Relaxed structures from a DFT study of these cases:
- N on O's site with added H near the interface of amorphous Al2O3 on amorphous InGaZnO4
- N on O's site near the interface of amorphous Al2O3 on amorphous InGaZnO4

They can include metastable forms and reference structures, such as a clean host or a free molecule. Learned potentials proposed many of the starting structures, and made any amorphous part.

A periodic cell (Al52Ga20HIn20NO157Zn20, charge +1, net moment 1 μB), relaxed in r2SCAN:
271
Lattice="11 0 0 0 11 0 0 0 25.6374" pbc="T T T"
O 7.604 9.507 0.189
Ga 8.354 3.787 0.287
O 0.289 9.918 0.253
In 2.637 3.931 0.492
Zn 3.578 0.518 0.687
O 5.734 7.209 0.677
Zn 7.052 0.276 0.767
In 9.421 9.079 1.047
Ga 5.723 5.315 1.083
O 9.085 5.367 1.051
In 0.053 6.094 1.063
In 3.605 7.526 1.089
O 1.388 7.718 1.147
O 5.838 3.238 1.164
O 3.867 5.395 1.326
O 3.096 2.188 1.644
O 9.095 2.724 1.619
Zn 0.005 2.9 1.636
O 3.324 9.801 1.612
O 0.405 0.978 1.744
Zn 1.446 9.652 1.878
O 0.979 4.473 2.159
O 5.795 0.308 2.367
O 8.715 10.728 2.397
Ga 5.751 2.143 2.569
N 9.268 7.761 2.779
O 6.417 5.567 2.876
Zn 8.488 5.853 2.888
Ga 10.312 0.344 3.064
O 4.269 7.694 3.113
H 8.501 8.277 3.217
Ga 2.811 2.05 3.438
Zn 8.807 2.93 3.51
O 0.357 9.781 3.512
In 4.26 9.889 3.5
O 0.936 6.747 3.686
O 7.114 2.143 3.828
O 4.554 2.732 3.885
Zn 4.942 4.734 3.94
Ga 1.292 4.901 3.964
Ga 10.661 8.043 4.047
In 7.334 10.968 4.128
O 2.912 0.393 4.166
Zn 2.782 7.158 4.237
O 9.313 4.607 4.255
In 5.992 7.314 4.333
O 1.593 3.026 4.366
O 6.024 9.388 4.446
O 10.065 1.514 4.47
O 3.152 5.23 4.546
Zn 1.579 10.256 5.016
O 2.897 8.86 5.112
O 7.824 6.949 5.194
O 8.744 10.074 5.443
Ga 5.674 2.469 5.488
O 6.109 4.281 5.536
Zn 0.099 2.997 5.676
O 6.532 0.928 5.932
O 0.818 4.944 5.887
O 10.668 8.201 5.87
In 8.248 5.025 5.971
O 4.966 6.835 6.136
In 9.731 0.585 6.433
In 2.769 4.108 6.382
O 4.094 2.376 6.584
In 8.646 8.281 6.66
O 0.8 10.812 6.717
Zn 0.253 6.541 6.765
In 3.807 8.313 6.926
O 9.695 2.665 7.031
Zn 2.676 0.976 7.084
O 1.463 2.605 7.216
Zn 5.61 5.409 7.343
O 4.095 10.421 7.287
O 9.399 6.308 7.437
O 1.72 7.688 7.61
In 6.285 10.85 7.652
O 7.389 4.438 7.79
O 7.015 8.871 7.84
Ga 0.756 9.292 7.806
O 8.389 0.441 8.083
O 3.955 4.543 8.072
In 8.032 2.559 8.479
Ga 4.353 2.727 8.545
O 6.02 1.896 8.644
O 10.071 9.068 8.604
In 0.179 3.077 8.816
Zn 8.469 5.529 9.033
O 4.146 8.349 9.042
O 3.263 1.194 9.096
O 5.915 6.139 9.237
Ga 3.811 10.247 9.188
O 1.889 9.789 9.296
O 10.886 1.154 9.569
Zn 2.227 7.682 9.575
O 9.356 3.802 9.68
In 6.255 8.176 9.655
O 5.617 10.411 9.81
In 9.317 10.897 9.898
Zn 1.586 0.534 10.09
O 1.573 3.911 10.123
Ga 9.962 7.908 10.117
O 8.295 7.085 10.228
Ga 4.663 5.288 10.259
O 4.477 3.426 10.383
O 0.481 6.96 10.369
Zn 6.041 1.257 10.541
O 8.001 1.437 10.556
O 3.179 6.418 10.727
Ga 2.846 3.007 11.22
O 9.758 9.394 11.274
In 1.333 5.453 11.59
O 2.2 1.366 11.688
In 9.018 2.829 11.682
O 3.357 9.33 11.817
Ga 4.228 7.503 11.945
O 5.884 8.487 11.943
O 5.42 5.914 11.961
Zn 7.501 6.291 11.95
O 5.17 1.221 12.233
O 10.865 3.392 12.372
O 8.148 4.572 12.412
Zn 4.968 10.323 12.364
O 2.809 4.237 12.574
O 10.185 1.162 12.768
Ga 1.03 1.211 13.073
Ga 9.786 8.908 13.055
O 8.286 7.754 13.189
Ga 2.273 9.06 13.314
Zn 4.378 4.898 13.406
O 0.532 8.202 13.355
O 0.409 5.518 13.496
O 3.251 7.289 13.463
Ga 5.915 2.02 13.67
O 7.78 2.158 13.668
Ga 6.682 8.444 13.756
O 1.517 10.679 13.927
O 5.886 3.828 13.997
O 6.235 10.194 14.05
Al 0.064 3.909 14.149
Al 7.751 4.052 14.052
O 1.063 2.461 14.356
O 9.523 9.961 14.524
Al 0.597 6.88 14.557
In 9.301 1.101 14.8
O 9.411 3.69 14.868
O 7.49 5.566 15.029
O 3.119 9.179 15.078
O 5.755 7.596 15.206
O 4.152 5.676 15.336
Al 3.638 7.464 15.298
O 5.34 1.452 15.373
O 10.19 7.201 15.547
O 1.953 6.698 15.619
Al 1.976 10.387 15.68
Al 6.184 10.92 15.662
O 3.099 3.382 15.847
Al 5.853 5.688 15.821
O 0.671 4.251 15.994
Al 9.855 8.961 15.97
Al 1.448 2.49 16.102
Al 2.474 5.024 16.067
Al 8.633 6.484 16.074
O 7.835 0.303 16.203
O 2.28 0.964 16.31
O 8.219 8.268 16.337
Al 4.623 2.75 16.427
O 0.465 9.635 16.376
O 10.56 1.85 16.483
Al 9.808 3.532 16.694
O 5.77 4.099 16.776
O 5.533 9.734 16.785
Al 6.549 8.229 16.923
O 8.946 5.116 17.189
O 8.087 2.774 17.254
O 6.706 6.4 17.341
O 3.944 7.627 17.27
Al 7.3 4.293 17.634
O 2.734 10.116 17.672
Al 7.913 1.113 17.782
O 2.505 5.203 17.833
Al 4.199 9.27 17.846
O 4.317 1.915 17.935
O 1.562 2.575 18.047
Al 0.98 9.556 18.097
Al 2.652 1.024 18.151
Al 2.748 6.85 18.354
O 10.34 3.497 18.499
O 6.498 0.505 18.644
Al 10.907 1.768 18.64
O 1.388 7.917 18.559
O 10.224 9.083 18.625
Al 1.18 4.286 18.676
O 6.767 8.494 18.704
O 0.907 0.198 18.821
O 9.344 0.79 18.756
O 0.141 5.725 18.928
Al 7.226 6.782 19.146
Al 9.475 5.031 19.228
O 7.486 4.727 19.333
O 8.963 6.818 19.319
Al 10.714 7.424 19.299
Al 5.136 1.493 19.48
O 4.565 9.318 19.63
Al 9.494 10.292 19.683
Al 6.397 9.949 19.8
O 3.352 0.863 19.89
O 3.484 6.714 19.953
O 1.931 4.215 20.349
O 5.973 6.377 20.343
O 0.481 1.912 20.434
O 6.011 2.784 20.459
O 8.004 10.168 20.525
Al 1.004 0.195 20.72
Al 6.176 4.611 20.796
Al 4.864 7.746 20.752
O 5.582 0.332 20.881
O 2.083 9.742 20.852
O 9.778 4.698 20.954
O 0.118 7.469 21.027
Al 3.778 10.45 20.961
Al 2.978 5.459 21.078
O 10.464 10.392 21.101
Al 1.34 2.972 21.482
O 6.223 8.761 21.459
O 4.414 4.566 21.646
Al 6.621 1.636 21.825
Al 0.075 5.768 21.824
Al 1.679 8.165 21.786
O 3.634 8.229 22.017
O 1.846 6.269 22.161
Al 7.61 9.6 22.152
O 8.284 2.328 22.256
O 7.206 4.848 22.314
Al 8.886 4.177 22.399
O 1.034 0.486 22.532
O 2.734 2.449 22.513
O 0.466 3.96 22.619
O 3.896 10.918 22.772
Al 4.186 3.36 22.924
Al 10.633 10.252 22.88
O 7.009 0.091 23.015
O 9.092 9.073 22.993
O 5.643 2.378 23.137
O 9.811 5.926 23.107
Al 2.503 0.846 23.32
O 0.801 8.877 23.282
O 5.047 6.426 23.627
Al 4.166 7.898 23.648
Al 6.611 5.765 23.722
Al 9.308 7.458 23.764
Al 5.378 10.823 23.769
Al 8.719 1.707 23.878
O 10.025 0.529 24.191
O 9.35 3.53 24.199
O 7.605 7.18 24.193
Al 0.146 3.906 24.311
O 5.376 9.114 24.255
O 4.111 3.477 24.687
O 2.848 8.045 24.785
O 2.168 0.522 24.978
Al 5.739 2.608 25.037
Al 1.07 8.421 25.018
O 6.765 4.646 25.132
O 7.533 1.956 25.197
O 1.091 5.115 25.155
O 10.314 7.657 25.222
Al 6.586 8.236 25.21
O 5.223 0.8 25.254
O 0.607 2.568 25.349
Al 0.462 0.745 25.511

A periodic cell (Al52Ga20HIn20NO157Zn20, charge +2), relaxed in r2SCAN:
271
Lattice="11 0 0 0 11 0 0 0 25.6374" pbc="T T T"
O 7.601 9.498 0.196
Ga 8.345 3.765 0.265
O 0.287 9.904 0.251
In 2.637 3.921 0.499
Zn 3.573 0.504 0.684
O 5.734 7.196 0.691
Zn 7.019 0.256 0.763
Ga 5.719 5.3 1.094
O 9.085 5.337 1.055
In 0.055 6.078 1.053
In 3.601 7.514 1.1
O 1.382 7.705 1.149
In 9.419 9.073 1.053
O 5.837 3.229 1.172
O 3.864 5.383 1.339
O 3.098 2.172 1.649
O 9.102 2.746 1.631
Zn 0.022 2.879 1.641
O 3.328 9.787 1.62
O 0.397 0.959 1.744
Zn 1.447 9.638 1.879
O 0.977 4.465 2.157
O 5.801 0.306 2.381
O 8.723 10.718 2.413
Ga 5.754 2.139 2.582
N 9.265 7.743 2.781
O 6.411 5.546 2.896
Zn 8.483 5.837 2.889
Ga 10.324 0.32 3.083
O 4.269 7.673 3.128
H 8.499 8.259 3.221
Ga 2.815 2.03 3.445
Zn 8.816 2.901 3.527
O 0.366 9.757 3.522
In 4.263 9.871 3.511
O 0.944 6.729 3.699
O 7.109 2.147 3.854
O 4.556 2.726 3.901
Zn 4.934 4.723 3.954
Ga 1.294 4.884 3.97
Ga 10.66 8.019 4.05
In 7.34 10.954 4.139
O 2.916 0.375 4.181
O 9.314 4.593 4.242
O 1.583 3.01 4.347
Zn 2.784 7.143 4.257
In 5.995 7.298 4.354
O 6.036 9.367 4.437
O 10.063 1.494 4.482
O 3.152 5.213 4.57
Zn 1.584 10.229 5.033
O 2.912 8.841 5.136
O 7.825 6.927 5.219
Ga 5.672 2.441 5.502
O 8.747 10.064 5.464
O 6.107 4.268 5.58
Zn 0.109 2.953 5.67
O 6.512 0.889 5.936
O 0.816 4.918 5.899
O 10.66 8.168 5.872
In 8.299 5.011 5.982
O 4.967 6.811 6.165
In 2.765 4.09 6.403
In 9.73 0.567 6.468
O 4.097 2.363 6.602
In 8.648 8.274 6.679
O 0.796 10.783 6.728
Zn 0.271 6.527 6.771
O 9.68 2.661 7.021
In 3.805 8.292 6.961
Zn 2.686 0.94 7.1
O 1.465 2.561 7.191
Zn 5.642 5.381 7.342
O 4.092 10.392 7.328
O 9.416 6.284 7.445
O 1.718 7.673 7.628
In 6.288 10.833 7.675
O 7.404 4.445 7.8
O 6.998 8.844 7.845
Ga 0.748 9.277 7.834
O 8.388 0.425 8.118
O 3.975 4.532 8.086
In 8.047 2.546 8.517
O 6.033 1.884 8.644
Ga 4.358 2.697 8.558
O 10.054 9.047 8.605
In 0.194 3.062 8.798
Zn 8.513 5.508 9.047
O 3.263 1.169 9.113
O 4.137 8.324 9.087
O 5.88 6.118 9.219
Ga 3.808 10.224 9.239
O 1.877 9.761 9.322
O 10.877 1.14 9.549
Zn 2.189 7.649 9.605
O 9.384 3.803 9.663
In 6.259 8.161 9.673
O 5.627 10.401 9.831
O 1.636 3.894 10.036
In 9.304 10.91 9.961
Zn 1.571 0.514 10.093
Ga 9.937 7.903 10.125
Ga 4.586 5.265 10.207
O 8.269 7.062 10.225
O 4.488 3.399 10.381
O 0.439 6.928 10.364
Zn 6.061 1.27 10.552
O 8.016 1.489 10.578
O 3.134 6.39 10.741
Ga 2.842 2.986 11.189
O 9.722 9.368 11.287
In 1.169 5.348 11.587
O 2.138 1.383 11.68
In 9.151 2.799 11.733
O 3.373 9.345 11.788
O 5.397 5.879 11.924
Ga 4.201 7.493 11.928
O 5.886 8.441 11.942
Zn 7.498 6.28 11.959
O 5.181 1.214 12.233
O 10.885 3.718 12.273
O 8.126 4.546 12.387
Zn 4.996 10.31 12.363
O 2.822 4.235 12.535
O 10.116 1.068 12.759
Ga 0.937 1.225 13.047
Ga 9.792 8.929 13.086
O 8.296 7.737 13.2
Ga 2.294 9.11 13.299
Zn 4.365 4.906 13.384
O 0.55 8.274 13.384
O 3.274 7.336 13.478
O 0.596 5.62 13.622
Ga 5.926 2.031 13.659
O 7.785 2.188 13.725
Ga 6.695 8.435 13.763
O 1.541 10.733 13.908
O 5.881 3.85 13.96
O 6.248 10.189 14.038
Al 0.067 4.012 14.085
Al 7.761 4.064 14.054
O 1.031 2.531 14.289
Al 0.663 6.995 14.63
O 9.492 9.925 14.58
In 9.296 1.053 14.772
O 9.434 3.808 14.833
O 7.473 5.581 15.027
O 3.144 9.229 15.069
O 5.748 7.608 15.213
O 4.145 5.692 15.309
Al 3.671 7.508 15.302
O 5.332 1.461 15.352
O 10.223 7.234 15.595
Al 1.98 10.427 15.649
Al 6.184 10.929 15.649
O 1.996 6.782 15.717
O 3.088 3.405 15.818
Al 5.838 5.703 15.823
O 0.678 4.27 16.034
Al 8.661 6.489 16.034
Al 9.847 8.973 16.05
Al 1.429 2.521 16.057
Al 2.469 5.055 16.059
O 7.826 0.314 16.202
O 2.269 0.999 16.29
O 8.204 8.242 16.349
O 10.549 1.877 16.412
Al 4.608 2.76 16.402
O 0.489 9.657 16.357
Al 9.822 3.567 16.654
O 5.765 4.099 16.745
O 5.547 9.752 16.786
Al 6.534 8.223 16.93
O 8.092 2.807 17.228
O 8.947 5.147 17.188
O 3.98 7.662 17.279
O 6.661 6.39 17.364
Al 7.292 4.322 17.612
O 2.748 10.156 17.672
Al 7.912 1.148 17.763
O 2.523 5.215 17.834
Al 4.212 9.307 17.847
O 4.314 1.933 17.917
O 1.551 2.578 18.04
Al 2.654 1.052 18.13
Al 1.001 9.579 18.069
Al 2.756 6.875 18.323
O 10.338 3.51 18.48
O 10.202 9.092 18.549
O 6.504 0.535 18.644
Al 1.185 4.293 18.64
O 1.387 7.94 18.555
O 9.348 0.81 18.734
Al 10.91 1.786 18.652
O 6.768 8.502 18.711
O 0.897 0.202 18.821
O 0.141 5.734 18.93
Al 7.217 6.786 19.144
Al 9.462 5.033 19.211
O 7.484 4.741 19.324
O 8.965 6.83 19.33
Al 10.71 7.441 19.257
Al 5.138 1.521 19.463
O 4.571 9.346 19.633
Al 9.496 10.302 19.649
Al 6.404 9.971 19.791
O 3.351 0.897 19.88
O 3.483 6.736 19.933
O 1.921 4.222 20.331
O 0.47 1.912 20.44
O 5.973 6.391 20.357
O 6.002 2.807 20.456
O 8.014 10.182 20.515
Al 1.009 0.192 20.71
Al 4.863 7.766 20.745
Al 6.173 4.625 20.794
O 5.584 0.357 20.875
O 9.767 4.697 20.942
O 2.11 9.755 20.854
Al 3.794 10.496 20.945
Al 2.98 5.466 21.041
O 0.132 7.47 20.997
O 10.48 10.351 21.07
Al 1.344 2.978 21.47
O 6.216 8.785 21.462
O 4.401 4.579 21.647
Al 6.611 1.654 21.816
Al 0.06 5.75 21.815
Al 1.706 8.185 21.782
O 3.632 8.196 22.028
O 1.825 6.276 22.117
Al 7.614 9.612 22.141
O 8.279 2.327 22.245
O 7.201 4.847 22.315
Al 8.874 4.163 22.391
O 1.028 0.474 22.525
O 2.726 2.448 22.512
O 0.464 3.966 22.608
O 3.901 10.921 22.767
Al 4.177 3.366 22.924
Al 10.632 10.241 22.864
O 7.019 0.102 23.018
O 9.092 9.068 22.98
O 5.64 2.386 23.138
O 9.803 5.936 23.086
Al 2.498 0.839 23.314
O 0.799 8.863 23.272
Al 6.611 5.758 23.728
O 5.044 6.415 23.66
Al 4.167 7.889 23.66
Al 9.3 7.458 23.763
Al 5.381 10.817 23.764
Al 8.7 1.678 23.862
O 10.018 0.512 24.178
O 9.348 3.524 24.186
O 7.603 7.171 24.203
Al 0.146 3.884 24.303
O 5.375 9.109 24.262
O 4.103 3.469 24.691
O 2.843 8.034 24.79
O 2.165 0.509 24.974
Al 5.732 2.607 25.038
Al 1.066 8.411 25.016
O 6.76 4.634 25.135
O 1.09 5.096 25.146
O 7.536 1.956 25.201
O 10.309 7.645 25.221
Al 6.582 8.226 25.217
O 5.226 0.793 25.254
O 0.595 2.549 25.348
Al 0.456 0.727 25.505

A periodic cell (Al52Ga20HIn20NO157Zn20, charge +2), relaxed in r2SCAN:
271
Lattice="11 0 0 0 11 0 0 0 25.6374" pbc="T T T"
Ga 8.264 3.634 0.23
O 7.593 9.449 0.251
O 0.245 9.891 0.263
In 2.563 3.935 0.487
Zn 6.889 0.191 0.654
Zn 3.536 0.529 0.655
O 5.705 7.155 0.651
O 8.97 5.217 0.905
Ga 5.682 5.265 1.059
In 10.94 6.135 1.149
In 3.57 7.493 1.061
O 1.401 7.704 1.131
O 5.893 3.21 1.185
In 9.39 8.991 1.169
O 3.837 5.365 1.317
O 3.09 2.195 1.623
O 9.078 2.678 1.641
Zn 10.998 2.867 1.635
O 3.364 9.791 1.567
O 0.407 0.952 1.756
Zn 1.483 9.635 1.822
O 0.906 4.465 2.196
O 5.82 0.275 2.32
Ga 5.867 2.085 2.581
N 9.613 7.385 2.611
O 8.844 10.566 2.586
Zn 8.483 5.673 2.734
O 6.43 5.553 2.87
Ga 10.436 0.274 3.15
O 4.325 7.696 3.065
Ga 2.907 2.005 3.42
In 4.365 9.894 3.426
O 0.487 9.711 3.523
Zn 8.894 2.806 3.556
O 1.19 6.725 3.774
O 7.193 2.026 3.87
O 4.656 2.669 3.888
Zn 5.061 4.648 4.006
Ga 1.4 4.864 3.954
Ga 10.816 7.948 3.953
O 2.993 0.343 4.144
O 9.263 4.559 4.212
In 6.049 7.301 4.233
Zn 2.978 7.113 4.319
In 7.493 10.884 4.257
O 1.722 2.997 4.366
O 6.124 9.348 4.388
H 8.597 7.134 4.482
O 10.151 1.449 4.551
O 3.276 5.179 4.566
Zn 1.702 10.165 5.023
O 3.08 8.83 5.143
O 7.932 6.97 5.18
Ga 5.75 2.366 5.517
Zn 0.178 2.874 5.636
O 6.244 4.182 5.572
O 8.837 10.094 5.697
O 10.693 8.075 5.77
O 0.851 4.859 5.856
O 6.619 0.85 6.007
In 8.405 4.836 6.044
O 5.151 6.803 6.102
In 2.805 4.009 6.35
O 4.146 2.297 6.568
In 9.857 0.558 6.72
Zn 0.356 6.499 6.708
O 0.93 10.725 6.726
In 8.818 8.294 6.837
O 9.674 2.708 7.014
In 3.991 8.276 6.957
Zn 2.763 0.885 7.084
O 1.489 2.51 7.174
Zn 5.688 5.358 7.359
O 9.466 6.22 7.394
O 4.208 10.365 7.354
O 1.838 7.626 7.581
Ga 0.891 9.232 7.847
In 6.417 10.817 7.766
O 7.435 4.443 7.854
O 7.044 8.789 7.861
O 4.012 4.497 8.002
O 8.469 0.417 8.356
Ga 4.39 2.698 8.523
O 10.188 8.91 8.509
O 6.055 1.88 8.642
In 8.068 2.554 8.573
In 0.251 3.099 8.779
O 3.318 1.162 9.088
Zn 8.563 5.532 9.055
O 4.213 8.292 9.087
O 10.928 1.091 9.335
O 5.926 6.098 9.262
O 1.962 9.736 9.336
Ga 3.875 10.195 9.25
Zn 2.274 7.564 9.56
O 9.462 3.836 9.666
In 6.321 8.139 9.707
O 5.666 10.402 9.895
Zn 1.616 0.537 9.997
O 1.678 3.925 10.018
Ga 10.013 7.935 10.108
O 8.34 7.083 10.228
Ga 4.686 5.259 10.308
In 9.394 0.187 10.383
O 4.52 3.394 10.368
O 0.506 6.938 10.376
Zn 6.007 1.349 10.564
O 7.944 1.694 10.657
O 3.194 6.369 10.762
Ga 2.86 2.999 11.171
O 9.76 9.368 11.286
O 2.132 1.391 11.617
In 1.208 5.356 11.614
In 9.157 2.995 11.73
O 3.415 9.332 11.792
O 5.425 5.885 12
Zn 7.52 6.355 11.983
Ga 4.226 7.487 11.963
O 5.924 8.425 11.968
O 5.173 1.219 12.26
O 10.963 3.695 12.286
Zn 5.036 10.308 12.337
O 10.093 1.01 12.449
O 8.121 4.633 12.44
O 2.832 4.207 12.546
Ga 0.892 1.224 12.942
Ga 9.812 8.935 13.093
O 8.314 7.773 13.236
Ga 2.294 9.109 13.274
Zn 4.364 4.872 13.421
O 0.549 8.271 13.393
O 3.25 7.338 13.485
O 0.591 5.62 13.641
Ga 5.954 2.013 13.677
O 7.823 2.195 13.731
Ga 6.701 8.447 13.8
O 1.507 10.739 13.838
O 5.887 3.822 13.992
O 6.259 10.203 14.049
Al 0.059 4.008 14.098
Al 7.738 4.09 14.077
O 0.823 2.4 14.315
Al 0.646 6.999 14.645
O 9.513 9.985 14.563
In 9.309 1.09 14.779
O 9.412 3.826 14.848
O 7.445 5.604 15.044
O 3.105 9.241 15.061
O 5.72 7.618 15.223
O 4.122 5.694 15.315
Al 3.639 7.517 15.305
O 5.335 1.461 15.365
O 10.202 7.264 15.603
Al 1.929 10.444 15.587
O 1.975 6.782 15.736
Al 6.181 10.932 15.665
O 3.053 3.388 15.768
Al 5.81 5.722 15.839
Al 1.385 2.502 16.049
O 0.669 4.253 15.996
Al 2.449 5.045 16.048
Al 8.641 6.509 16.037
Al 9.819 9.008 16.054
O 7.827 0.318 16.209
O 2.233 0.989 16.274
O 8.17 8.27 16.322
O 0.468 9.679 16.34
Al 4.584 2.768 16.385
O 10.501 1.877 16.475
Al 9.781 3.575 16.667
O 5.726 4.118 16.761
O 5.524 9.757 16.788
Al 6.51 8.234 16.937
O 8.055 2.824 17.231
O 8.923 5.164 17.191
O 3.953 7.667 17.274
O 6.643 6.405 17.372
Al 7.26 4.342 17.617
O 2.726 10.168 17.689
Al 7.884 1.161 17.766
O 2.498 5.203 17.825
Al 4.182 9.313 17.841
O 4.276 1.942 17.897
O 1.525 2.579 18.026
Al 2.624 1.05 18.117
Al 0.986 9.591 18.052
Al 2.721 6.872 18.306
O 10.316 3.524 18.48
O 1.358 7.948 18.536
O 10.169 9.098 18.517
O 6.468 0.543 18.633
Al 10.871 1.788 18.627
Al 1.16 4.289 18.645
O 9.306 0.82 18.749
O 6.754 8.513 18.712
O 0.856 0.207 18.811
O 0.121 5.743 18.917
Al 9.443 5.042 19.216
Al 7.198 6.798 19.151
Al 10.689 7.449 19.244
O 7.464 4.753 19.327
O 8.945 6.839 19.338
Al 5.096 1.527 19.443
O 4.547 9.349 19.625
Al 9.464 10.3 19.635
Al 6.373 9.98 19.785
O 3.326 0.9 19.865
O 3.446 6.738 19.922
O 1.882 4.228 20.335
O 5.936 6.398 20.344
O 0.435 1.918 20.43
O 5.956 2.818 20.426
O 7.984 10.182 20.506
Al 0.965 0.196 20.698
Al 4.831 7.772 20.733
Al 6.135 4.63 20.776
O 2.072 9.76 20.836
O 5.554 0.364 20.868
O 9.759 4.685 20.941
Al 3.754 10.495 20.929
Al 2.947 5.471 21.035
O 0.113 7.465 20.986
O 10.447 10.335 21.057
Al 1.299 2.981 21.474
O 6.184 8.789 21.459
O 4.365 4.58 21.641
Al 6.568 1.667 21.782
Al 0.039 5.743 21.827
Al 1.678 8.194 21.776
O 3.602 8.217 22.009
O 1.801 6.287 22.117
Al 7.59 9.605 22.13
O 8.236 2.313 22.192
O 7.171 4.845 22.283
Al 8.835 4.147 22.371
O 0.987 0.469 22.51
O 2.691 2.436 22.491
O 0.463 3.984 22.635
O 3.861 10.916 22.751
Al 4.13 3.361 22.912
Al 10.598 10.225 22.855
O 7.006 0.105 23.012
O 9.055 9.046 22.969
O 5.599 2.389 23.112
O 9.771 5.923 23.083
Al 2.454 0.834 23.301
O 0.768 8.859 23.264
O 5.015 6.433 23.616
Al 4.147 7.912 23.638
Al 6.568 5.742 23.699
Al 5.349 10.823 23.726
Al 8.653 1.632 23.801
Al 9.27 7.443 23.77
O 9.295 3.478 24.135
O 9.979 0.49 24.153
O 7.574 7.138 24.202
Al 0.069 3.903 24.323
O 5.371 9.118 24.257
O 4.044 3.459 24.683
O 2.816 8.04 24.756
O 2.119 0.51 24.96
Al 5.698 2.643 25.008
Al 1.024 8.393 25.012
O 6.647 4.555 25.054
O 5.189 0.806 25.212
O 7.502 1.92 25.162
O 0.98 5.11 25.218
O 10.282 7.637 25.213
Al 6.568 8.207 25.209
O 0.534 2.542 25.344
Al 0.409 0.709 25.505
